Relaxed structures: Cmce LaOS(110) on I-42d CuInSe2(103)

3 cells of LaOS(110) on 2 of CuInSe2(103), with [001] along [010]; the film is strained by −2.3% and −3.7% in the plane and +2.9% along its normal. The learned potential PET-MAD placed the film on the substrate, for up to three pairs of terminations. DFT then relaxed up to 6 Å on each side of the interface, with the rest of the substrate held and the rest of the film rigid, and the same atoms of each slab alone.

The interface (28 Cu, 28 In, 42 La, 42 O, 42 S and 56 Se atoms), relaxed in r2SCAN+rVV10:
238
Lattice="5.7861 0 0 0 20.8847 0 0 0 56" pbc="T T F"
Se 1.65 6.345 6.932
Se 4.543 16.787 6.932
Se 1.608 2.144 7.755
Se 4.501 12.586 7.755
In 0.486 4.49 7.991
In 3.379 14.932 7.991
Se 4.296 8.426 8.659
Se 1.403 18.868 8.659
In 0.384 0.287 8.985
Cu 2.697 6.506 9.031
In 3.277 10.73 8.985
Cu 5.59 16.948 9.031
Se 4.181 4.542 9.549
Se 1.288 14.984 9.549
Cu 2.765 2.543 9.83
Cu 5.658 12.985 9.83
Se 4.184 0.664 10.54
Se 1.291 11.106 10.54
In 5.771 8.8 10.749
In 2.878 19.242 10.749
Se 1.637 6.852 11.195
Se 4.53 17.294 11.195
In 5.75 4.88 11.601
In 2.857 15.322 11.601
Se 1.446 2.746 11.875
Se 4.339 13.188 11.875
Cu 5.784 0.86 12.351
Cu 2.89 11.302 12.351
Se 4.165 9.291 12.795
Se 1.272 19.734 12.795
Cu 2.893 7.282 13.197
Cu 0 17.724 13.197
Se 4.34 5.418 13.696
Se 1.446 15.86 13.696
In 2.893 3.263 14.001
In 0 13.705 14.001
Se 4.514 1.254 14.403
Se 1.621 11.696 14.403
In 0 9.687 14.805
In 2.893 20.129 14.805
Se 1.446 7.532 15.111
Se 4.34 17.974 15.111
Cu 0 5.668 15.61
Cu 2.893 16.11 15.61
Se 1.272 3.658 16.012
Se 4.165 14.1 16.012
Cu 0 1.649 16.414
Cu 2.893 12.091 16.414
Se 4.34 10.227 16.913
Se 1.446 20.669 16.913
In 2.893 8.072 17.218
In 0 18.514 17.218
Se 4.514 6.063 17.621
Se 1.621 16.505 17.621
In 2.893 4.053 18.023
In 0 14.495 18.023
Se 4.34 1.898 18.328
Se 1.446 12.341 18.328
Cu 2.893 0.034 18.827
Cu 0 10.477 18.827
Se 1.272 8.467 19.229
Se 4.165 18.909 19.229
Cu 0 6.458 19.631
Cu 2.893 16.9 19.631
Se 1.446 4.593 20.131
Se 4.34 15.036 20.131
In 0 2.439 20.436
In 2.893 12.881 20.436
Se 1.621 0.429 20.838
Se 4.514 10.872 20.838
In 2.893 8.862 21.24
In 0 19.305 21.24
Se 4.34 6.707 21.545
Se 1.446 17.15 21.545
Cu 2.893 4.843 22.045
Cu 0 15.286 22.045
Se 4.165 2.834 22.447
Se 1.272 13.276 22.447
Cu 2.893 0.824 22.849
Cu 0 11.267 22.849
Se 1.446 9.402 23.348
Se 4.34 19.845 23.348
In 0 7.248 23.653
In 2.893 17.69 23.653
Se 4.462 15.646 23.992
Se 1.663 5.256 24.08
In 0.014 3.251 24.488
In 2.835 13.668 24.489
Se 1.403 1.046 24.696
Se 4.27 11.482 24.704
Cu 2.893 9.588 25.29
Cu 5.642 20.172 25.383
Se 1.191 18.157 25.61
Se 4.235 7.597 25.729
Cu 5.711 16.184 25.978
Cu 2.825 5.567 26.163
Se 1.196 14.188 26.467
In 2.982 1.531 26.705
Se 4.462 3.772 26.677
In 5.601 11.991 26.867
In 0.619 7.711 27.151
Se 1.634 10.101 27.286
Se 4.494 20.436 27.496
In 2.724 18.497 27.696
Se 4.119 16.33 27.756
Cu 2.988 14.236 27.937
Se 1.943 5.977 28.311
Cu 0.416 4.096 28.445
Se 1.491 1.922 28.71
Se 4.231 12.576 29.007
Cu 2.101 11.732 29.072
S 1.136 18.756 29.78
Cu 1.255 0.029 30.145
La 4.13 2.03 30.442
S 0.151 4.355 30.708
La 4.109 9.215 30.728
S 0.703 11.293 30.71
La 4.59 16.072 30.685
O 5.584 0.616 31.475
O 5.5 7.78 31.522
O 0.117 14.596 31.533
S 2.07 17.872 31.497
O 2.782 0.586 31.552
O 2.788 7.735 31.588
O 3.167 14.75 31.663
S 1.937 3.92 31.755
S 2.12 10.909 32.213
La 4.155 6.051 32.384
La 4.429 12.984 32.388
La 4.211 19.907 32.459
La 1.313 1.211 33.26
La 1.273 8.128 33.255
La 1.527 15.065 33.257
S 4.763 3.217 33.354
S 5.186 17.241 33.403
S 4.977 10.259 33.562
O 5.604 6.476 34.209
O 5.752 13.518 34.245
O 5.651 20.449 34.23
O 2.73 6.467 34.287
O 2.883 13.418 34.285
O 2.768 20.401 34.255
S 3.617 16.841 34.745
S 3.465 2.751 34.929
S 3.502 9.722 34.931
La 1.286 4.881 35.145
La 1.343 11.841 35.168
La 1.309 18.827 35.192
La 4.211 0.034 36.095
La 4.211 6.995 36.095
La 4.211 13.957 36.095
S 0.606 2.162 36.323
S 0.606 9.124 36.323
S 0.606 16.086 36.323
O 2.769 5.327 37.049
O 5.676 5.376 36.99
O 2.769 12.289 37.049
O 5.676 12.338 36.99
O 2.769 19.25 37.049
O 5.676 19.3 36.99
S 2.052 1.589 37.71
S 2.052 8.55 37.71
S 2.052 15.512 37.71
La 4.235 3.713 37.943
La 4.235 10.674 37.943
La 4.235 17.636 37.943
La 1.342 5.826 38.876
La 1.342 12.787 38.876
La 1.342 19.749 38.876
S 4.947 0.993 39.108
S 4.947 7.954 39.108
S 4.947 14.916 39.108
O 2.783 4.156 39.832
O 5.66 4.211 39.772
O 2.783 11.118 39.832
O 5.66 11.173 39.772
O 2.783 18.079 39.832
O 5.66 18.134 39.772
S 3.496 0.418 40.489
S 3.496 7.38 40.489
S 3.496 14.341 40.489
La 1.317 2.544 40.724
La 1.317 9.505 40.724
La 1.317 16.467 40.724
La 4.211 4.656 41.657
La 4.211 11.617 41.657
La 4.211 18.579 41.657
S 0.606 6.784 41.885
S 0.606 13.746 41.885
S 0.606 20.707 41.885
O 2.769 2.988 42.612
O 5.676 3.037 42.553
O 2.769 9.949 42.612
O 5.676 9.998 42.553
O 2.769 16.911 42.612
O 5.676 16.96 42.553
S 2.052 6.211 43.272
S 2.052 13.172 43.272
S 2.052 20.134 43.272
La 4.235 1.373 43.505
La 4.235 8.335 43.505
La 4.235 15.296 43.505
La 1.335 3.482 44.426
La 1.335 10.444 44.426
La 1.335 17.405 44.426
S 4.978 5.594 44.665
S 4.978 12.556 44.665
S 4.978 19.517 44.665
O 5.635 1.905 45.317
O 5.635 8.867 45.317
O 5.635 15.829 45.317
O 2.769 1.842 45.374
O 2.769 8.804 45.374
O 2.769 15.765 45.374
S 3.494 5.062 46.047
S 3.494 12.024 46.047
S 3.494 18.985 46.047
La 1.294 0.233 46.304
La 1.294 7.195 46.304
La 1.294 14.156 46.304
La 4.146 2.334 47.193
La 4.146 9.295 47.193
La 4.146 16.257 47.193
S 0.703 4.358 47.565
S 0.703 11.319 47.565
S 0.703 18.281 47.565
O 2.833 0.582 48.041
O 5.551 0.673 47.964
O 2.833 7.543 48.041
O 5.551 7.634 47.964
O 2.833 14.505 48.041
O 5.551 14.596 47.964
La 4.236 6.107 48.752
La 4.236 13.068 48.752
La 4.236 20.03 48.752
S 2.099 4.026 49.105
S 2.099 10.987 49.105
S 2.099 17.949 49.105

The strained slab of Cmce LaOS(110) alone (42 La, 42 O and 42 S atoms), relaxed in r2SCAN+rVV10:
126
Lattice="5.7861 0 0 0 20.8847 0 0 0 32" pbc="T T F"
S 0.492 4.394 6.664
S 0.492 11.356 6.663
S 0.492 18.318 6.663
La 4.196 2.254 7.003
La 4.197 9.216 7.003
La 4.198 16.177 7.002
O 5.591 0.817 7.747
O 5.592 7.779 7.747
O 5.593 14.74 7.746
O 2.876 0.736 7.814
O 2.876 7.698 7.814
O 2.877 14.659 7.814
S 1.921 4.03 8.168
S 1.921 10.991 8.168
S 1.921 17.952 8.167
La 4.275 6.041 8.608
La 4.276 13.002 8.608
La 4.275 19.964 8.608
La 1.346 1.183 9.481
La 1.347 8.145 9.481
La 1.348 15.107 9.481
S 4.937 3.299 9.734
S 4.938 10.261 9.734
S 4.938 17.222 9.733
O 5.654 6.535 10.43
O 5.655 13.497 10.43
O 5.654 20.458 10.43
O 2.79 6.475 10.485
O 2.79 13.437 10.485
O 2.79 20.398 10.485
S 3.46 2.792 11.112
S 3.461 9.754 11.112
S 3.461 16.716 11.112
La 1.299 4.896 11.367
La 1.299 11.858 11.367
La 1.299 18.819 11.367
La 4.19 0.039 12.3
La 4.19 7 12.3
La 4.19 13.962 12.3
S 0.585 2.167 12.528
S 0.585 9.129 12.528
S 0.585 16.091 12.528
O 5.655 5.382 13.195
O 5.655 12.343 13.195
O 5.655 19.305 13.195
O 2.748 5.332 13.254
O 2.748 12.294 13.254
O 2.748 19.255 13.254
S 2.03 1.594 13.915
S 2.03 8.555 13.915
S 2.03 15.517 13.915
La 4.214 3.718 14.147
La 4.214 10.679 14.147
La 4.214 17.641 14.147
La 1.32 5.831 15.08
La 1.32 12.792 15.08
La 1.32 19.754 15.08
S 4.926 0.998 15.313
S 4.926 7.959 15.313
S 4.926 14.921 15.313
O 2.762 4.161 16.037
O 5.639 4.216 15.977
O 2.762 11.123 16.037
O 5.639 11.178 15.977
O 2.762 18.084 16.037
O 5.639 18.139 15.977
S 3.475 0.423 16.694
S 3.475 7.385 16.694
S 3.475 14.346 16.694
La 1.296 2.549 16.929
La 1.296 9.511 16.929
La 1.296 16.472 16.929
La 4.19 4.661 17.862
La 4.19 11.622 17.862
La 4.19 18.584 17.862
S 0.585 6.789 18.09
S 0.585 13.751 18.09
S 0.585 20.713 18.09
O 2.748 2.993 18.817
O 5.655 3.042 18.758
O 2.748 9.954 18.817
O 5.655 10.004 18.758
O 2.748 16.916 18.817
O 5.655 16.965 18.758
S 2.03 6.216 19.477
S 2.03 13.177 19.477
S 2.03 20.139 19.477
La 4.214 1.378 19.71
La 4.214 8.34 19.71
La 4.214 15.301 19.71
La 1.314 3.487 20.631
La 1.314 10.449 20.631
La 1.314 17.41 20.631
S 4.957 5.599 20.87
S 4.957 12.561 20.87
S 4.957 19.522 20.87
O 5.613 1.911 21.522
O 5.613 8.872 21.522
O 5.613 15.834 21.522
O 2.748 1.847 21.579
O 2.748 8.809 21.579
O 2.748 15.77 21.579
S 3.473 5.067 22.252
S 3.473 12.029 22.252
S 3.473 18.991 22.252
La 1.272 0.238 22.509
La 1.272 7.2 22.509
La 1.272 14.161 22.509
La 4.124 2.339 23.398
La 4.124 9.3 23.398
La 4.124 16.262 23.398
S 0.681 4.363 23.77
S 0.681 11.325 23.77
S 0.681 18.286 23.77
O 2.811 0.587 24.245
O 5.53 0.678 24.169
O 2.811 7.548 24.245
O 5.53 7.64 24.169
O 2.811 14.51 24.245
O 5.53 14.601 24.169
La 4.215 6.112 24.957
La 4.215 13.073 24.957
La 4.215 20.035 24.957
S 2.078 4.031 25.31
S 2.078 10.992 25.31
S 2.078 17.954 25.31

The interface (28 Cu, 28 In, 42 La, 42 O, 42 S and 56 Se atoms), relaxed in r2SCAN+rVV10:
238
Lattice="5.7861 0 0 0 20.8847 0 0 0 56" pbc="T T F"
Se 4.511 4.413 7.096
Se 1.618 14.855 7.096
Se 4.524 0.731 7.891
Se 1.631 11.174 7.891
Cu 2.993 5.796 7.96
Cu 0.1 16.239 7.96
Cu 3.322 2.751 8.307
Cu 0.429 13.194 8.307
In 0.45 9.316 9.036
In 3.343 19.758 9.036
Se 1.503 6.925 9.212
Se 4.396 17.367 9.212
In 5.68 4.821 9.333
In 2.787 15.263 9.333
Se 1.427 2.701 9.739
Se 4.32 13.143 9.739
Cu 5.545 0.83 10.044
Cu 2.652 11.273 10.044
Se 4.167 9.345 10.604
Se 1.274 19.787 10.604
Cu 2.996 7.281 11.095
Cu 0.103 17.723 11.095
Se 4.365 5.368 11.547
Se 1.472 15.81 11.547
In 2.863 3.25 11.832
In 5.756 13.693 11.832
Se 4.518 1.246 12.218
Se 1.625 11.688 12.218
In 0 9.687 12.654
In 2.893 20.129 12.654
Se 1.446 7.532 12.959
Se 4.34 17.974 12.959
Cu 0 5.668 13.458
Cu 2.893 16.11 13.458
Se 1.272 3.658 13.86
Se 4.165 14.1 13.86
Cu 0 1.649 14.263
Cu 2.893 12.091 14.263
Se 4.34 10.227 14.762
Se 1.446 20.669 14.762
In 2.893 8.072 15.067
In 0 18.514 15.067
Se 4.514 6.063 15.469
Se 1.621 16.505 15.469
In 2.893 4.053 15.871
In 0 14.495 15.871
Se 4.34 1.898 16.176
Se 1.446 12.341 16.176
Cu 2.893 0.034 16.676
Cu 0 10.477 16.676
Se 1.272 8.467 17.078
Se 4.165 18.909 17.078
Cu 0 6.458 17.48
Cu 2.893 16.9 17.48
Se 1.446 4.593 17.979
Se 4.34 15.036 17.979
In 0 2.439 18.284
In 2.893 12.881 18.284
Se 1.621 0.429 18.686
Se 4.514 10.872 18.686
In 2.893 8.862 19.089
In 0 19.305 19.089
Se 4.34 6.707 19.394
Se 1.446 17.15 19.394
Cu 2.893 4.843 19.893
Cu 0 15.286 19.893
Se 4.165 2.834 20.295
Se 1.272 13.276 20.295
Cu 2.893 0.824 20.697
Cu 0 11.267 20.697
Se 1.446 9.402 21.197
Se 4.34 19.845 21.197
In 0 7.248 21.502
In 2.893 17.69 21.502
Se 1.621 5.238 21.904
Se 4.514 15.681 21.904
In 0 3.229 22.306
In 2.893 13.671 22.306
Se 1.446 1.074 22.611
Se 4.34 11.517 22.611
Cu 2.893 9.652 23.11
Cu 0 20.095 23.11
Se 4.165 7.643 23.513
Se 1.272 18.085 23.513
Cu 5.767 16.075 23.946
Cu 2.93 5.627 23.968
Se 4.324 3.68 24.419
Se 1.401 14.177 24.387
In 2.894 1.492 24.721
In 5.588 12.149 24.93
Se 1.591 10.176 25.049
Se 4.549 20.408 25.09
In 0.03 8.226 25.464
Se 1.224 5.836 25.649
In 2.821 18.472 25.584
Se 4.157 16.266 25.75
Cu 5.784 3.798 26.362
Cu 2.772 14.371 26.419
In 3.423 6.204 26.82
Se 1.463 1.96 26.86
Se 3.956 12.361 27.024
Cu 0.239 20.672 27.027
Cu 2.714 10.316 27.162
Se 4.289 8.492 27.555
Se 0.841 14.496 27.843
Se 1.493 18.76 27.82
In 5.525 16.799 27.888
In 3.78 2.358 28.234
Se 4.793 4.725 28.349
Se 4.431 0.012 28.767
Se 1.294 10.532 29.08
In 4.946 11.986 29.626
S 3.933 16.854 29.938
La 1.492 0.246 30.329
La 2.004 14.468 30.437
La 1.471 7.601 30.517
S 3.831 9.731 30.622
S 3.35 2.677 30.77
O 3.467 12.875 31.016
O 0.453 12.93 31.254
O 0.152 6.116 31.414
O 2.875 6.178 31.373
O 2.896 19.835 31.444
S 5.194 16.128 31.472
O 0.188 19.777 31.462
S 5.202 2.262 31.666
S 5.286 9.293 32.067
La 1.82 11.251 32.175
La 1.525 4.451 32.252
La 1.588 18.211 32.3
La 4.455 20.384 33.048
La 4.429 6.493 33.092
La 4.72 13.397 33.083
S 2.119 1.613 33.241
S 2.505 15.436 33.243
S 2.34 8.632 33.427
O 3.165 11.89 33.987
O 0.101 4.835 34.13
O 2.989 4.847 34.055
O 0.278 11.783 34.083
O 0.14 18.705 34.125
O 3.023 18.719 34.094
S 0.951 15.093 34.611
S 0.84 1.087 34.808
S 0.869 8.07 34.788
La 4.452 3.206 34.98
La 4.513 10.177 35
La 4.472 17.152 35.018
La 1.589 5.328 35.928
La 1.589 12.289 35.928
La 1.589 19.251 35.928
S 3.769 0.495 36.156
S 3.769 7.456 36.156
S 3.769 14.418 36.156
O 3.054 3.709 36.823
O 3.054 10.67 36.823
O 3.054 17.632 36.823
O 0.147 3.659 36.882
O 0.147 10.621 36.882
O 0.147 17.583 36.882
S 5.215 6.883 37.542
S 5.215 13.844 37.542
S 5.215 20.806 37.542
La 1.613 2.045 37.775
La 1.613 9.007 37.775
La 1.613 15.968 37.775
La 4.505 4.158 38.708
La 4.505 11.12 38.708
La 4.505 18.081 38.708
S 2.325 6.287 38.941
S 2.325 13.248 38.941
S 2.325 20.21 38.941
O 3.038 2.544 39.605
O 3.038 9.505 39.605
O 3.038 16.467 39.605
O 0.161 2.489 39.665
O 0.161 9.45 39.665
O 0.161 16.412 39.665
S 0.874 5.712 40.322
S 0.874 12.674 40.322
S 0.874 19.635 40.322
La 4.48 0.876 40.557
La 4.48 7.838 40.557
La 4.48 14.8 40.557
La 1.589 2.988 41.49
La 1.589 9.95 41.49
La 1.589 16.911 41.49
S 3.769 5.117 41.718
S 3.769 12.078 41.718
S 3.769 19.04 41.718
O 0.147 1.32 42.444
O 3.054 1.369 42.386
O 0.147 8.282 42.444
O 3.054 8.331 42.386
O 0.147 15.243 42.444
O 3.054 15.292 42.386
S 5.215 4.543 43.105
S 5.215 11.505 43.105
S 5.215 18.466 43.105
La 1.613 6.667 43.338
La 1.613 13.629 43.338
La 1.613 20.59 43.338
La 4.499 1.814 44.259
La 4.499 8.776 44.259
La 4.499 15.738 44.259
S 2.356 3.926 44.498
S 2.356 10.888 44.498
S 2.356 17.85 44.498
O 3.012 0.238 45.15
O 3.012 7.2 45.15
O 3.012 14.161 45.15
O 0.147 0.175 45.207
O 0.147 7.136 45.207
O 0.147 14.098 45.207
S 0.872 3.395 45.88
S 0.872 10.356 45.88
S 0.872 17.318 45.88
La 4.457 5.527 46.137
La 4.457 12.489 46.137
La 4.457 19.45 46.137
La 1.523 0.666 47.026
La 1.523 7.628 47.026
La 1.523 14.589 47.026
S 3.866 2.69 47.398
S 3.866 9.652 47.398
S 3.866 16.613 47.398
O 2.928 5.967 47.797
O 2.928 12.928 47.797
O 2.928 19.89 47.797
O 0.21 5.876 47.873
O 0.21 12.837 47.873
O 0.21 19.799 47.873
La 1.614 4.439 48.585
La 1.614 11.401 48.585
La 1.614 18.362 48.585
S 5.263 2.358 48.937
S 5.263 9.32 48.937
S 5.263 16.281 48.937
